Relaxed structures from a DFT study of interstitial H in amorphous InGaZnO4 (cooled at 3 K/ps)

They can include metastable forms and reference structures, such as a clean host or a free molecule. Learned potentials proposed many of the starting structures, and made any amorphous part.

A periodic cell (Ga24HIn24O96Zn24, charge +1), relaxed in r2SCAN:
169
Lattice="12.8984 0 0 0 12.8984 0 0 0 12.8984" pbc="T T T"
O 9.704 11.929 0.162
O 1.449 2.9 0.255
Zn 3.441 6.491 0.283
Ga 7.871 12.175 0.34
O 11.358 1.349 0.362
O 4.692 2.181 0.41
O 7.738 4.254 0.373
Zn 7.982 6.324 0.392
O 12.623 7.109 0.354
H 2.011 8.466 0.414
O 11.551 4.032 0.621
O 5.84 12.195 0.624
Ga 10.896 7.686 0.796
O 7.85 1.019 1.052
O 9.702 6.395 1.102
Zn 5.886 4.743 1.245
O 2.387 7.97 1.202
O 4.877 9.446 1.323
O 6.405 6.757 1.444
O 7.653 10.597 1.43
Ga 0.957 12.255 1.371
In 12.726 2.402 1.533
O 3.942 5.023 1.505
Zn 10.601 0.002 1.624
In 3.117 3.027 1.589
O 12.142 11.659 1.702
O 0.999 5.221 1.845
In 5.822 1.091 1.868
In 8.441 2.817 1.866
O 2.401 11.367 2.025
Zn 10.773 5.054 2.112
O 10.744 8.91 2.178
Zn 3.135 9.555 2.193
Ga 5.937 10.65 2.151
In 0.651 7.285 2.346
Zn 9.018 9.78 2.372
O 0.972 0.9 2.451
O 6.494 3.148 2.625
O 3.961 1.537 2.909
O 10.165 1.25 3.123
O 11.697 6.493 3.117
Zn 3.36 12.56 3.139
O 9.542 3.95 3.168
O 0.573 9.168 3.239
O 5.303 12.088 3.153
O 12.292 3.418 3.301
Zn 3.436 5.623 3.295
In 6.644 7.524 3.345
In 11.781 10.409 3.315
O 2.365 3.659 3.547
Ga 0.767 4.634 3.651
O 9.78 11.182 3.725
O 8.722 8.329 3.769
O 6.206 9.528 3.792
O 7.153 0.941 3.895
O 1.724 6.346 4.028
Ga 10.476 7.571 3.975
Zn 8.909 0.062 4.184
O 4.713 6.767 4.158
O 3.274 9.54 4.163
Zn 0.726 0.313 4.274
Ga 11.035 2.462 4.257
Ga 6.382 2.602 4.501
O 7.18 5.89 4.539
In 3.395 2.296 4.844
O 4.935 3.79 4.798
Ga 6.057 12.526 4.831
O 12.812 11.468 4.907
O 2.571 0.168 4.973
In 8.808 4.779 5.009
In 1.429 9.749 5.027
O 11.062 9.023 5.12
Ga 4.857 9.659 5.053
Ga 5.505 5.496 5.212
O 12.361 1.427 5.305
In 8.967 9.916 5.329
O 10.172 6.353 5.413
O 7.597 11.608 5.437
O 5.28 1.24 5.644
O 0.284 4.832 5.647
O 10.432 3.463 5.711
O 7.538 3.242 5.808
Ga 1.382 6.382 5.844
O 4.857 11.399 5.76
O 9.56 0.594 6.063
O 0.676 8.063 6.208
In 11.442 12.517 6.208
Zn 0.518 2.792 6.394
Zn 11.381 5.094 6.38
Ga 3.288 12.098 6.411
O 2.415 2.856 6.563
O 5.145 8.807 6.648
Zn 9.155 2.338 6.7
O 8.043 8.662 6.704
Ga 11.918 8.746 6.772
O 2.214 10.626 6.799
O 2.837 6.105 6.852
O 5.435 5.561 7.035
Zn 9.085 7.125 6.979
O 10.102 10.949 7.015
In 8.243 12.232 7.325
O 8.566 5.354 7.395
Ga 5.25 1.27 7.552
In 3.358 4.226 7.836
In 6.813 4.163 7.796
In 4.314 7.253 7.78
O 10.773 7.807 7.817
Ga 6.628 9.099 7.779
O 3.775 0.194 7.865
O 6.884 0.725 8.147
O 12.53 2.596 8.11
O 5.07 3.005 8.114
O 12.138 12.563 8.136
O 12.657 9.791 8.15
O 8.592 2.89 8.414
O 11.403 5.127 8.396
Ga 1.601 9.883 8.386
O 7.092 10.723 8.486
O 1.505 4.737 8.824
O 5.929 7.907 9.006
O 2.665 8.357 8.985
In 11.016 11 9.028
Ga 12.589 1.087 9.162
Ga 12.771 4.062 9.167
Ga 11.373 6.842 9.246
In 9.296 4.709 9.327
O 9.127 12.514 9.309
O 3.984 5.72 9.463
Zn 2.943 12.818 9.581
In 8.11 1.421 9.833
In 1.95 6.486 9.829
O 2.278 10.918 9.787
O 7.197 4.925 9.893
O 1.315 0.884 9.967
Ga 8.032 11.105 10.007
O 0.019 7.268 10.08
O 9.884 6.504 10.246
O 9.414 9.938 10.279
O 11.363 1.331 10.508
In 5.907 6.534 10.586
O 3.341 2.717 10.825
In 3.398 9.248 10.882
O 4.335 0.094 10.991
O 6.535 2.174 11.014
O 9.04 3.22 10.99
O 12.424 4.112 10.956
Zn 9.093 8.092 11.018
O 11.945 11.199 10.95
Zn 3.735 4.524 11.161
Zn 1.023 11.135 11.324
O 5.204 10.05 11.351
O 7.29 12.047 11.379
Ga 4.78 1.823 11.506
Ga 7.147 3.862 11.524
Zn 1.736 1.785 11.585
Zn 12.788 8.344 11.698
In 10.898 2.912 11.83
O 2.188 5.684 11.793
O 4.356 7.527 11.781
O 7.388 7.588 11.835
Ga 5.427 11.769 11.777
Zn 11.933 0.067 11.877
O 5.51 4.854 11.948
O 1.55 9.316 11.937
O 10.776 8.64 12.114
Zn 10.435 10.515 12.078
O 0.995 12.718 12.482
In 0.409 5.028 12.731
Zn 5.809 8.482 12.845

A periodic cell (Ga24HIn24O96Zn24, charge +1), relaxed in HSE06:
169
Lattice="12.8984 0 0 0 12.8984 0 0 0 12.8984" pbc="T T T"
O 9.698 11.924 0.19
O 1.46 2.892 0.278
O 7.71 4.269 0.342
Zn 3.413 6.509 0.265
O 11.361 1.365 0.366
O 4.703 2.177 0.417
Zn 7.967 6.358 0.389
O 12.62 7.112 0.36
H 1.986 8.472 0.423
Ga 7.87 12.174 0.36
O 11.57 4.027 0.607
O 5.838 12.206 0.635
Ga 10.899 7.706 0.803
O 9.707 6.405 1.036
O 7.85 1.021 1.076
Zn 5.863 4.776 1.214
O 2.363 7.98 1.205
O 4.878 9.456 1.321
Ga 0.95 12.251 1.388
In 12.729 2.405 1.533
O 3.919 5.027 1.484
O 6.42 6.737 1.479
O 7.645 10.607 1.453
Zn 10.618 0.011 1.63
In 3.132 3.027 1.583
O 12.143 11.645 1.719
In 8.383 2.855 1.812
In 5.819 1.085 1.875
O 0.978 5.229 1.85
Zn 10.756 5.068 2.066
O 2.389 11.367 2.051
O 10.729 8.923 2.18
Zn 3.137 9.556 2.194
Ga 5.936 10.643 2.167
In 0.632 7.282 2.355
Zn 9.008 9.796 2.409
O 0.941 0.891 2.462
O 6.474 3.128 2.625
O 3.956 1.534 2.9
O 9.498 3.969 3.08
O 11.662 6.513 3.087
Zn 3.369 12.556 3.149
O 10.235 1.201 3.185
O 5.312 12.087 3.161
O 12.304 3.399 3.308
Zn 3.426 5.62 3.283
O 0.547 9.152 3.263
In 11.772 10.403 3.323
In 6.642 7.514 3.361
O 2.378 3.661 3.534
Ga 0.773 4.62 3.648
O 8.714 8.334 3.787
O 6.183 9.506 3.793
O 9.782 11.164 3.766
O 7.163 0.928 3.913
O 1.71 6.336 4.025
Ga 10.46 7.575 3.981
Zn 8.927 0.066 4.21
O 4.719 6.737 4.15
O 3.265 9.527 4.173
Zn 0.73 0.292 4.287
Ga 11.107 2.4 4.291
Ga 6.39 2.585 4.5
O 7.19 5.904 4.57
In 3.409 2.3 4.828
O 4.95 3.775 4.796
Ga 6.068 12.518 4.84
In 8.816 4.754 4.925
O 12.797 11.455 4.92
O 2.578 0.176 4.978
In 1.426 9.745 5.025
O 11.051 9.008 5.137
Ga 4.848 9.656 5.06
Ga 5.514 5.478 5.205
O 12.399 1.41 5.354
O 10.152 6.32 5.386
In 8.978 9.916 5.358
O 7.599 11.6 5.467
O 5.284 1.235 5.64
O 0.282 4.835 5.649
O 10.424 3.451 5.662
O 7.548 3.261 5.783
Ga 1.381 6.381 5.839
O 4.851 11.396 5.752
O 9.574 0.588 6.099
O 0.683 8.066 6.199
In 11.445 12.505 6.231
Zn 0.559 2.797 6.423
Zn 11.363 5.074 6.374
Ga 3.291 12.101 6.409
O 2.454 2.879 6.543
Zn 9.149 2.352 6.683
O 8.053 8.666 6.722
O 5.146 8.81 6.655
Ga 11.928 8.732 6.772
O 2.207 10.634 6.791
O 2.826 6.124 6.864
O 5.418 5.554 7.025
Zn 9.082 7.109 6.951
O 10.102 10.955 7.043
In 8.244 12.234 7.341
O 8.565 5.355 7.418
Ga 5.25 1.282 7.542
In 3.379 4.247 7.817
In 6.821 4.184 7.778
In 4.317 7.256 7.774
O 10.797 7.76 7.787
Ga 6.632 9.101 7.784
O 3.781 0.199 7.858
O 6.879 0.728 8.135
O 12.572 2.587 8.13
O 5.085 3.02 8.097
O 12.656 9.785 8.147
O 12.131 12.562 8.153
O 8.579 2.906 8.401
O 11.402 5.099 8.402
Ga 1.601 9.884 8.376
O 7.106 10.717 8.499
O 1.519 4.726 8.822
O 5.925 7.898 8.996
O 2.656 8.354 8.983
In 11.028 10.993 9.034
Ga 12.613 1.078 9.172
Ga 12.784 4.059 9.176
Ga 11.375 6.818 9.232
In 9.282 4.719 9.329
O 9.099 12.548 9.326
O 3.976 5.729 9.449
Zn 2.963 12.807 9.581
In 8.096 1.452 9.801
In 1.944 6.478 9.806
O 2.275 10.909 9.78
O 7.189 4.936 9.888
O 1.329 0.861 9.984
Ga 8.044 11.119 10.014
O 0.017 7.251 10.064
O 9.882 6.511 10.228
O 9.431 9.958 10.27
O 11.401 1.348 10.519
In 5.901 6.545 10.583
O 3.356 2.712 10.846
In 3.366 9.242 10.871
O 11.942 11.217 10.946
O 4.354 0.099 10.998
O 6.547 2.178 11.012
O 9.06 3.236 10.975
O 12.441 4.117 10.962
Zn 9.106 8.1 11.019
Zn 3.723 4.53 11.138
Zn 1.017 11.136 11.321
O 5.146 10.063 11.361
O 7.285 11.989 11.414
Ga 4.794 1.823 11.516
Ga 7.135 3.877 11.501
Zn 1.756 1.779 11.597
Zn 12.783 8.32 11.689
In 10.912 2.92 11.819
O 2.172 5.69 11.775
O 4.344 7.537 11.763
O 7.373 7.614 11.821
Ga 5.425 11.768 11.795
Zn 11.953 0.082 11.886
O 5.497 4.867 11.922
O 1.538 9.313 11.926
O 10.778 8.654 12.12
Zn 10.444 10.533 12.076
O 0.998 12.704 12.501
In 0.412 5.033 12.737
Zn 5.783 8.553 12.781

A periodic cell (Ga24HIn24O96Zn24, charge -1), relaxed in r2SCAN:
169
Lattice="12.8984 0 0 0 12.8984 0 0 0 12.8984" pbc="T T T"
Zn 5.85 8.298 0.13
O 9.704 11.952 0.11
O 1.518 2.976 0.224
O 11.385 1.359 0.34
Zn 3.351 6.608 0.269
Ga 7.866 12.197 0.298
O 4.694 2.288 0.365
O 7.741 4.256 0.395
Zn 8.035 6.286 0.414
O 12.663 7.111 0.4
O 11.583 4.071 0.513
O 5.828 12.227 0.564
Ga 10.923 7.678 0.823
O 7.84 1.041 1.008
O 9.75 6.364 1.124
O 4.857 9.524 1.203
Zn 5.88 4.761 1.273
Ga 0.905 12.165 1.313
O 7.66 10.645 1.428
In 12.807 2.399 1.471
O 6.467 6.822 1.486
Zn 10.61 0.022 1.593
In 3.155 3.119 1.626
O 3.97 5.092 1.574
O 2.664 7.649 1.738
O 12.078 11.623 1.703
In 5.812 1.123 1.802
In 8.455 2.797 1.898
O 1.018 5.191 1.872
O 2.403 11.349 1.948
Zn 10.846 5.003 2.12
Zn 3.074 9.518 2.08
Ga 5.919 10.67 2.105
O 10.716 8.9 2.197
O 0.943 0.823 2.358
In 0.675 7.273 2.399
Zn 9.012 9.818 2.387
O 6.498 3.152 2.614
O 4.008 1.524 2.861
O 10.114 1.271 3.089
Zn 3.42 6.351 3.068
O 11.7 6.498 3.128
O 5.322 12.109 3.114
Zn 3.363 12.551 3.06
O 12.197 3.451 3.161
O 9.533 3.965 3.183
O 0.601 9.216 3.16
In 11.781 10.384 3.324
In 6.726 7.561 3.418
O 2.132 3.272 3.484
Ga 0.813 4.531 3.638
O 6.202 9.564 3.745
O 8.737 8.36 3.794
O 9.802 11.17 3.759
O 7.175 0.964 3.883
Ga 10.485 7.572 3.986
O 1.677 6.261 4.15
O 3.307 9.704 4.092
Zn 8.923 0.067 4.195
Zn 0.733 0.357 4.2
Ga 11.01 2.512 4.215
O 4.775 6.944 4.254
O 7.137 5.791 4.433
Ga 6.382 2.617 4.489
In 3.391 2.269 4.823
O 4.904 3.777 4.767
Ga 6.084 12.542 4.791
O 2.585 0.158 4.92
O 12.82 11.524 4.852
In 8.809 4.805 5.039
Ga 4.861 9.69 5.025
In 1.467 9.91 4.952
Ga 5.441 5.487 5.145
O 12.334 1.418 5.232
O 11.136 8.966 5.152
O 10.127 6.389 5.428
In 9.028 9.923 5.373
O 7.635 11.636 5.415
O 0.329 4.487 5.546
O 5.291 1.25 5.629
O 10.456 3.513 5.704
O 7.542 3.246 5.807
O 4.91 11.433 5.757
Ga 1.311 6.079 5.961
H 0.872 8.589 5.989
O 9.586 0.631 6.066
In 11.462 12.531 6.192
Zn 0.554 2.68 6.372
Zn 11.489 5.187 6.354
Ga 3.344 12.16 6.394
O 2.469 2.768 6.61
O 7.987 8.649 6.637
O 5.103 8.861 6.65
Zn 9.204 2.383 6.706
O 2.87 6.033 6.85
O 12.747 6.753 6.842
Ga 12.058 8.476 6.755
O 2.26 10.733 6.789
O 5.487 5.596 6.972
Zn 9.108 7.177 7.038
O 10.087 10.984 6.994
In 8.25 12.276 7.311
O 8.566 5.394 7.405
Ga 5.258 1.297 7.537
In 4.334 7.237 7.74
Ga 6.612 9.13 7.749
In 6.827 4.198 7.769
O 3.783 0.24 7.874
In 3.358 4.17 7.896
O 10.655 8.032 7.966
O 6.876 0.742 8.141
O 12.499 2.522 8.069
O 5.11 3.031 8.109
O 12.76 9.645 8.088
O 12.185 12.462 8.116
Ga 1.674 9.938 8.343
O 8.582 2.902 8.413
O 7.12 10.737 8.446
O 11.33 5.04 8.501
O 1.484 4.717 8.783
O 2.689 8.372 8.936
In 11.063 10.787 8.921
O 5.967 7.895 8.96
Ga 12.548 1.018 9.143
Ga 12.763 3.997 9.117
Ga 11.362 6.841 9.182
In 9.288 4.712 9.339
O 9.105 12.54 9.286
O 3.98 5.767 9.442
Zn 2.898 12.875 9.596
In 1.915 6.509 9.739
In 8.094 1.427 9.834
O 2.276 10.978 9.75
O 7.197 4.943 9.896
O 1.294 1 9.953
Ga 8.038 11.127 9.982
O 12.87 7.136 10.148
O 9.901 6.495 10.266
O 9.381 9.923 10.281
O 11.289 1.262 10.464
In 5.96 6.595 10.582
O 3.389 2.902 10.68
O 11.906 11.129 10.836
In 3.417 9.262 10.891
O 4.321 0.198 10.96
O 6.521 2.223 11
O 9.062 3.23 11.003
O 12.748 3.766 10.952
Zn 9.128 8.081 11.027
O 5.192 10.168 11.12
Zn 3.797 4.675 11.187
Zn 1.598 2.321 11.286
Zn 0.979 11.051 11.258
O 7.289 12.1 11.338
Ga 4.733 1.921 11.464
Ga 7.158 3.887 11.537
Zn 12.829 8.298 11.72
Ga 5.406 11.829 11.706
Zn 11.917 0.023 11.829
In 10.944 2.873 11.787
O 2.187 5.759 11.759
O 4.412 7.564 11.801
O 1.559 9.279 11.831
O 7.432 7.564 11.872
O 5.558 4.929 11.972
Zn 10.434 10.515 12.031
O 10.799 8.637 12.142
O 0.861 12.555 12.436
In 0.461 5.048 12.747

A periodic cell (Ga24HIn24O96Zn24, charge -1), relaxed in HSE06:
169
Lattice="12.8984 0 0 0 12.8984 0 0 0 12.8984" pbc="T T T"
Zn 5.83 8.324 0.104
O 9.704 11.943 0.136
O 1.52 2.97 0.24
O 11.39 1.369 0.338
Zn 3.317 6.621 0.254
Ga 7.87 12.193 0.32
O 4.707 2.282 0.373
O 7.715 4.274 0.367
Zn 8.026 6.313 0.402
O 12.657 7.11 0.406
O 11.595 4.064 0.494
O 5.825 12.233 0.589
Ga 10.925 7.694 0.831
O 7.842 1.042 1.032
O 9.751 6.376 1.078
Zn 5.854 4.794 1.219
O 4.861 9.529 1.227
Ga 0.902 12.16 1.336
In 12.808 2.396 1.467
O 3.949 5.084 1.546
O 6.466 6.843 1.479
O 7.657 10.656 1.456
Zn 10.627 0.029 1.6
In 3.164 3.109 1.615
O 2.639 7.65 1.738
O 12.082 11.616 1.734
In 5.811 1.12 1.811
In 8.406 2.835 1.85
O 0.991 5.197 1.874
O 2.386 11.342 1.986
Zn 10.838 5.011 2.082
Zn 3.082 9.512 2.102
Ga 5.921 10.675 2.122
O 10.705 8.907 2.208
O 0.918 0.821 2.371
In 0.658 7.268 2.407
Zn 9.006 9.833 2.425
O 6.482 3.138 2.611
O 4.005 1.518 2.853
Zn 3.404 6.341 3.05
O 10.165 1.233 3.139
O 9.501 3.983 3.1
O 11.672 6.512 3.105
O 5.328 12.109 3.135
Zn 3.372 12.544 3.078
O 12.205 3.429 3.16
O 0.573 9.191 3.2
In 11.775 10.378 3.338
In 6.715 7.564 3.412
O 2.155 3.284 3.469
Ga 0.816 4.516 3.63
O 8.725 8.365 3.811
O 6.187 9.553 3.756
O 9.807 11.155 3.801
O 7.181 0.958 3.904
Ga 10.471 7.579 3.986
O 1.665 6.248 4.14
O 3.295 9.694 4.12
Zn 8.935 0.074 4.223
Zn 0.737 0.33 4.211
Ga 11.072 2.455 4.234
O 4.779 6.915 4.222
O 7.149 5.815 4.441
Ga 6.386 2.607 4.485
In 3.402 2.276 4.804
O 4.917 3.772 4.762
Ga 6.092 12.543 4.808
O 2.59 0.171 4.929
O 12.809 11.508 4.872
In 8.819 4.786 4.957
Ga 4.855 9.701 5.037
In 1.457 9.893 4.968
Ga 5.453 5.479 5.127
O 11.125 8.953 5.17
O 12.363 1.4 5.269
O 10.109 6.365 5.403
In 9.034 9.927 5.401
O 7.636 11.637 5.446
O 0.333 4.479 5.539
O 5.288 1.255 5.624
O 10.447 3.503 5.652
O 7.549 3.272 5.78
O 4.905 11.439 5.763
Ga 1.305 6.078 5.946
H 0.91 8.573 6.019
O 9.597 0.625 6.103
In 11.464 12.523 6.213
Zn 11.481 5.178 6.332
Zn 0.587 2.685 6.389
Ga 3.341 12.168 6.399
O 2.503 2.793 6.587
Zn 9.195 2.399 6.684
O 7.997 8.664 6.661
O 5.109 8.863 6.653
O 12.737 6.747 6.809
Ga 12.045 8.463 6.762
O 2.254 10.745 6.79
O 2.853 6.06 6.853
O 5.467 5.597 6.954
Zn 9.102 7.166 7.012
O 10.088 10.99 7.025
In 8.248 12.28 7.332
O 8.563 5.398 7.421
Ga 5.249 1.319 7.526
In 6.832 4.224 7.745
In 4.334 7.244 7.73
Ga 6.613 9.137 7.759
O 3.783 0.255 7.871
In 3.375 4.201 7.858
O 10.655 8.004 7.962
O 6.867 0.756 8.118
O 12.537 2.516 8.082
O 5.119 3.057 8.086
O 12.76 9.637 8.081
O 12.182 12.463 8.127
Ga 1.676 9.934 8.336
O 8.57 2.924 8.395
O 11.334 5.024 8.505
O 7.127 10.736 8.468
O 1.498 4.711 8.776
O 2.685 8.367 8.934
In 11.09 10.778 8.925
O 5.956 7.892 8.952
Ga 12.573 1.013 9.149
Ga 12.776 3.998 9.119
Ga 11.359 6.821 9.177
In 9.279 4.723 9.334
O 9.062 12.586 9.309
O 3.97 5.774 9.422
Zn 2.919 12.863 9.605
In 1.91 6.502 9.721
O 2.277 10.965 9.744
In 8.069 1.468 9.796
O 7.192 4.954 9.887
O 1.306 0.979 9.973
Ga 8.052 11.142 9.995
O 12.873 7.132 10.123
O 9.903 6.492 10.26
O 9.404 9.943 10.264
O 11.324 1.268 10.471
In 5.959 6.607 10.576
O 3.406 2.89 10.705
O 11.913 11.138 10.831
O 12.762 3.765 10.95
In 3.399 9.248 10.878
O 4.344 0.187 10.976
O 6.53 2.227 11
O 9.081 3.246 10.985
Zn 9.145 8.09 11.022
Zn 3.79 4.679 11.156
O 5.149 10.153 11.171
Zn 1.608 2.333 11.281
Zn 0.982 11.042 11.261
O 7.282 12.031 11.385
Ga 4.745 1.908 11.479
Ga 7.148 3.903 11.511
O 2.169 5.757 11.743
Zn 12.829 8.271 11.715
Ga 5.404 11.809 11.739
Zn 11.944 0.032 11.834
In 10.955 2.872 11.773
O 4.4 7.558 11.789
O 7.426 7.58 11.848
O 1.555 9.264 11.81
O 5.55 4.94 11.943
Zn 10.443 10.529 12.023
O 10.798 8.648 12.15
O 0.865 12.527 12.461
In 0.464 5.043 12.755

A periodic cell (Ga24HIn24O96Zn24, charge +1), relaxed in r2SCAN:
169
Lattice="12.8984 0 0 0 12.8984 0 0 0 12.8984" pbc="T T T"
Zn 5.835 8.328 0.081
O 9.764 12.003 0.085
Zn 3.377 6.541 0.219
O 1.461 2.911 0.275
Ga 7.912 12.232 0.309
O 11.303 1.409 0.448
O 4.689 2.263 0.419
O 7.693 4.277 0.364
Zn 8.014 6.301 0.407
O 12.678 7.151 0.354
O 11.57 4.062 0.621
O 5.868 12.237 0.596
Ga 10.927 7.657 0.835
O 7.866 1.053 1.043
O 9.729 6.364 1.124
Zn 5.847 4.74 1.226
O 4.87 9.548 1.197
O 7.696 10.655 1.394
Ga 0.906 12.212 1.37
O 3.949 5.088 1.549
O 6.426 6.819 1.456
In 12.757 2.427 1.577
O 2.635 7.713 1.611
Zn 10.614 0.015 1.693
In 3.121 3.119 1.658
O 12.089 11.59 1.651
In 5.817 1.121 1.85
In 8.428 2.852 1.853
O 1.001 5.186 1.858
O 2.386 11.337 1.97
Ga 5.954 10.689 2.087
Zn 10.823 5.02 2.169
O 10.728 8.914 2.178
Zn 3.149 9.527 2.154
In 0.685 7.273 2.352
Zn 9.017 9.801 2.37
O 0.868 0.822 2.464
O 6.486 3.154 2.62
O 3.974 1.518 2.885
Zn 3.461 6.398 2.977
O 11.71 6.532 3.098
O 5.3 12.091 3.12
Zn 3.35 12.549 3.077
O 10.178 1.229 3.191
O 9.503 3.964 3.167
O 0.566 9.171 3.237
O 12.204 3.499 3.297
In 11.776 10.402 3.324
In 6.728 7.545 3.383
O 2.1 3.295 3.528
Ga 0.821 4.594 3.662
O 6.216 9.555 3.722
O 9.78 11.185 3.721
O 8.734 8.341 3.777
O 7.148 0.944 3.885
Ga 10.485 7.576 3.974
O 1.761 6.274 4.056
O 3.284 9.565 4.145
Zn 8.9 0.068 4.21
O 4.775 6.941 4.226
Zn 0.731 0.322 4.301
Ga 11.05 2.457 4.289
Ga 6.361 2.601 4.489
O 7.133 5.822 4.485
In 3.372 2.254 4.833
O 4.887 3.763 4.757
Ga 6.057 12.52 4.799
O 2.582 0.126 4.95
O 12.802 11.468 4.919
In 8.783 4.766 5.009
Ga 4.88 9.641 5.01
In 1.44 9.761 5.01
Ga 5.423 5.474 5.12
O 11.059 9.023 5.122
O 12.376 1.444 5.338
In 8.984 9.931 5.336
O 10.157 6.341 5.392
O 7.609 11.618 5.428
O 5.278 1.231 5.632
O 10.409 3.459 5.726
O 0.284 4.819 5.678
O 4.886 11.381 5.739
O 7.51 3.23 5.815
Ga 1.373 6.375 5.85
O 9.564 0.594 6.091
O 0.68 8.073 6.193
In 11.449 12.527 6.226
Zn 0.543 2.799 6.419
Zn 11.373 5.087 6.365
Ga 3.316 12.072 6.383
O 2.439 2.844 6.579
O 5.154 8.826 6.635
Zn 9.13 2.336 6.711
O 8.041 8.653 6.679
Ga 11.927 8.754 6.767
O 2.224 10.621 6.795
O 2.775 6.143 6.939
O 5.377 5.527 6.963
Zn 9.093 7.124 6.969
O 10.107 10.941 7.016
In 8.241 12.236 7.325
O 8.554 5.358 7.39
Ga 5.265 1.281 7.529
In 4.34 7.25 7.739
O 3.796 0.186 7.833
In 3.372 4.234 7.822
In 6.795 4.182 7.774
O 10.782 7.798 7.8
Ga 6.636 9.104 7.764
O 5.076 3.002 8.127
O 6.877 0.713 8.158
O 12.592 2.562 8.163
O 12.658 9.796 8.151
O 12.12 12.56 8.165
O 8.571 2.887 8.427
O 11.41 5.111 8.389
Ga 1.603 9.867 8.367
O 7.112 10.719 8.472
O 1.525 4.705 8.862
O 5.943 7.892 8.976
O 2.686 8.374 8.986
In 10.984 10.994 9.032
Ga 12.575 1.063 9.216
Ga 12.777 4.058 9.183
Ga 11.379 6.828 9.227
In 9.285 4.698 9.328
O 9.133 12.505 9.305
O 4.002 5.727 9.456
Zn 3.03 12.839 9.548
In 8.086 1.411 9.849
In 1.962 6.495 9.782
O 2.289 10.898 9.786
O 7.187 4.933 9.88
O 1.287 0.672 10.042
O 0.03 7.307 10.038
Ga 8.018 11.104 10.011
O 9.892 6.498 10.231
O 9.389 9.927 10.309
O 11.372 1.329 10.572
In 5.896 6.54 10.575
O 3.275 2.689 10.819
In 3.501 9.295 10.808
O 11.93 11.19 10.946
O 4.308 0.121 11.03
O 6.501 2.19 11.009
O 9.027 3.221 11.005
O 12.405 4.136 10.96
Zn 9.083 8.067 11.026
Zn 0.971 11.573 11.034
Zn 3.701 4.503 11.133
O 5.289 10.136 11.163
O 7.318 12.136 11.35
Ga 4.747 1.86 11.528
Ga 7.119 3.875 11.509
Zn 1.722 1.71 11.655
Zn 12.732 8.336 11.661
O 2.179 5.702 11.759
O 7.394 7.539 11.843
O 4.371 7.583 11.771
Ga 5.454 11.802 11.757
In 10.89 2.938 11.864
O 5.471 4.863 11.926
O 1.599 9.273 11.932
Zn 11.702 0.028 11.995
O 10.765 8.61 12.137
Zn 10.422 10.474 12.103
O 0.898 12.799 12.525
In 0.432 5.013 12.738
H 1.82 8.997 12.839
